Relaxed surfaces of SnPbP2S6 (P21)

Miller indices refer to the conventional cell with roughly a = 9.2 Å, b = 7.4 Å, c = 6.5 Å, beta = 91.3°. A slab's termination, or an adsorbate's site, needn't be the most stable one. Unless it was free, the lattice is the bulk crystal's, which may come from another functional.

A (10-1) slab (8 P, 4 Pb, 24 S and 4 Sn atoms), relaxed in r2SCAN+rVV10:
40
Lattice="7.3608 0 0 0 11.1074 0 0 0 23.7821" pbc="T T F"
S 0.001 0.573 7.046
S 3.608 6.134 7.007
S 2.124 3.108 7.604
S 1.504 8.657 7.592
Sn 4.807 0.929 8.036
Pb 6.431 6.474 8.023
P 2.85 4.856 8.317
S 5.142 9.028 8.448
P 0.809 10.39 8.351
S 5.887 3.457 8.452
S 2.199 0.044 9.639
P 4.48 4.257 9.706
S 1.467 5.565 9.669
P 6.531 9.814 9.735
Sn 1.103 2.68 10.062
Pb 2.766 8.218 10.144
S 5.775 0.448 10.471
S 5.235 5.982 10.49
S 3.7 2.985 11.049
S 7.273 8.555 11.103
S 0.02 4.32 12.733
S 3.592 9.857 12.679
S 1.555 1.323 13.292
S 2.095 6.857 13.311
Pb 6.446 10.194 13.638
Sn 4.783 4.625 13.72
P 2.85 8.599 14.047
S 5.147 1.74 14.113
P 0.8 3.048 14.076
S 5.879 7.261 14.143
S 2.207 3.848 15.33
S 1.461 9.384 15.334
P 4.489 8.022 15.431
P 6.53 2.449 15.466
Sn 1.126 6.375 15.746
Pb 2.751 0.831 15.759
S 5.805 4.197 16.178
S 5.184 9.756 16.19
S 3.681 6.732 16.736
S 7.289 1.171 16.775

A (001) slab (8 P, 4 Pb, 24 S and 4 Sn atoms), relaxed in r2SCAN+rVV10:
40
Lattice="7.3608 0 0 0 9.1795 0 0 0 28.3593" pbc="T T F"
S 1.581 6.661 6.994
S 5.135 6.474 7.917
S 0.033 0.205 8.407
P 0.85 7.562 8.612
Pb 2.773 4.95 8.976
Sn 4.813 8.912 9.258
P 6.547 6.277 9.368
S 7.259 4.433 9.718
S 2.192 7.387 10.17
S 2.165 1.874 10.446
S 5.842 7.247 11.04
S 5.891 1.666 11.439
S 3.6 4.662 11.849
P 2.839 2.813 12.088
Sn 0.955 0.095 12.304
Pb 6.49 4.371 12.677
P 4.48 1.561 12.903
S 3.674 8.909 13.188
S 1.437 2.642 13.575
S 1.454 6.365 13.783
S 5.134 2.497 14.576
S 5.117 6.22 14.785
S 7.354 9.132 15.171
P 0.799 7.301 15.457
Pb 2.809 4.49 15.682
Sn 4.636 8.767 16.055
P 6.519 6.049 16.271
S 7.28 4.2 16.511
S 2.211 7.195 16.921
S 2.161 1.615 17.319
S 5.845 6.988 17.913
S 5.873 1.475 18.189
S 3.578 4.428 18.641
P 2.866 2.584 18.991
Sn 1.132 9.129 19.101
Pb 6.453 3.912 19.384
P 4.53 1.3 19.747
S 3.714 8.657 19.952
S 1.455 2.387 20.442
S 5.262 2.201 21.365

A (101) slab (8 P, 4 Pb, 24 S and 4 Sn atoms), relaxed in r2SCAN+rVV10 with the first 16 atoms held:
40
Lattice="7.3608 0 0 0 11.3669 0 0 0 23.4642" pbc="T T F"
S 7.355 3.405 9.947
S 3.642 9.048 9.96
S 2.239 0.847 10.242
S 1.432 6.474 10.208
Pb 6.516 8.421 10.644
Sn 4.634 2.779 10.67
S 5.949 0.046 11.02
S 5.105 5.668 10.989
S 2.268 3.779 12.444
S 1.425 9.524 12.475
Sn 0.953 1.046 12.794
Pb 2.836 6.772 12.82
S 5.92 2.979 13.223
S 5.112 8.719 13.256
S 3.675 0.421 13.517
S 7.322 6.145 13.504
S 1.408 1.945 7.188
S 2.252 7.604 7.175
Pb 2.823 10.771 7.824
Sn 0.848 5.094 7.911
S 5.927 6.789 7.941
S 5.112 1.185 7.968
S 3.653 4.225 8.308
S 7.313 9.944 8.28
P 4.507 5.892 9.046
P 6.507 0.253 9.071
P 0.798 1.738 9.072
P 2.879 7.406 9.054
P 4.478 2.088 14.392
P 2.826 3.573 14.393
P 6.559 7.787 14.41
P 0.827 9.3 14.419
S 3.633 5.249 15.185
S 7.333 10.968 15.156
S 1.432 2.641 15.497
S 2.247 8.403 15.523
Pb 6.503 4.422 15.641
Sn 4.529 10.099 15.553
S 5.088 1.881 16.276
S 5.932 7.589 16.289

A (100) slab (8 P, 4 Pb, 24 S and 4 Sn atoms), relaxed in r2SCAN+rVV10:
40
Lattice="6.4829 0 0 0 7.3608 0 0 0 33.0752" pbc="T T F"
S 5.687 3.671 6.92
Sn 4.874 1.048 7.451
P 5.346 4.526 8.699
S 3.887 5.933 8.815
S 2.909 2.108 8.859
S 5.975 1.457 9.833
S 0.48 5.117 9.765
P 4.466 2.876 9.91
Pb 5.067 6.429 11.489
S 2.154 7.306 11.712
S 4.12 3.568 11.764
Pb 1.229 2.871 12.031
P 1.885 6.552 13.554
S 0.407 5.137 13.704
S 5.839 1.455 13.82
S 3.521 5.888 14.527
S 2.476 2.252 14.703
P 1.018 0.829 14.777
Sn 1.671 4.659 16.31
S 5.305 3.697 16.467
S 0.728 0.017 16.608
Sn 4.362 0.978 16.765
P 5.015 4.51 18.298
S 3.557 5.932 18.372
S 2.512 2.207 18.548
S 0.194 5.136 19.256
S 5.625 1.457 19.372
P 4.148 2.871 19.521
Pb 4.803 6.551 21.045
S 1.913 7.249 21.312
S 3.879 3.626 21.363
Pb 0.965 2.749 21.586
S 0.058 5.138 23.243
P 1.567 6.556 23.166
S 5.553 1.437 23.311
S 3.124 5.789 24.216
S 2.146 2.252 24.26
P 0.687 0.846 24.377
Sn 1.159 4.729 25.624
S 0.345 7.351 26.155

A (10-1) slab (12 P, 6 Pb, 36 S and 6 Sn atoms), relaxed in r2SCAN+rVV10 with the first 24 atoms held:
60
Lattice="7.3608 0 0 0 11.1074 0 0 0 29.1381" pbc="T T F"
S 3.675 3.01 11.216
S 7.322 8.565 11.174
S 7.355 4.295 12.566
S 3.642 9.848 12.608
S 1.425 1.27 13.001
S 2.268 6.774 13.048
Sn 4.634 4.767 13.397
Pb 6.516 10.282 13.428
P 0.797 2.989 13.868
P 2.86 8.508 13.886
S 5.112 1.737 14.021
S 5.92 7.24 14.063
S 2.239 3.718 15.075
S 1.432 9.221 15.117
P 6.54 2.449 15.252
P 4.477 7.968 15.27
Pb 2.836 0.675 15.71
Sn 0.953 6.19 15.741
S 5.949 4.184 16.09
S 5.105 9.687 16.137
S 7.322 1.11 16.53
S 3.675 6.662 16.572
S 7.355 7.948 17.922
S 3.642 2.393 17.964
S 0.009 0.532 7.063
S 3.635 6.078 7.067
S 1.485 8.595 7.602
S 2.177 3.034 7.65
Sn 4.801 0.888 8.027
Pb 6.458 6.434 8.04
P 2.849 4.791 8.356
P 0.831 10.342 8.353
S 5.175 8.96 8.505
S 5.872 3.388 8.571
S 2.234 11.097 9.63
S 1.45 5.512 9.681
P 4.456 4.221 9.788
P 6.565 9.783 9.759
Sn 1.063 2.603 10.172
Pb 2.789 8.152 10.218
S 5.798 0.425 10.476
S 5.215 5.964 10.547
S 1.535 4.993 18.592
S 2.118 10.532 18.662
Pb 6.469 2.805 18.92
Sn 4.743 8.355 18.966
P 2.884 1.174 19.38
P 0.776 6.736 19.35
S 5.131 5.445 19.457
S 5.915 10.968 19.508
S 1.494 1.997 20.634
S 2.191 7.569 20.568
P 4.511 0.615 20.785
P 6.53 6.166 20.782
Pb 2.777 4.523 21.098
Sn 1.121 10.069 21.111
S 5.165 2.363 21.536
S 5.858 7.923 21.488
S 7.316 4.88 22.071
S 3.689 10.425 22.075
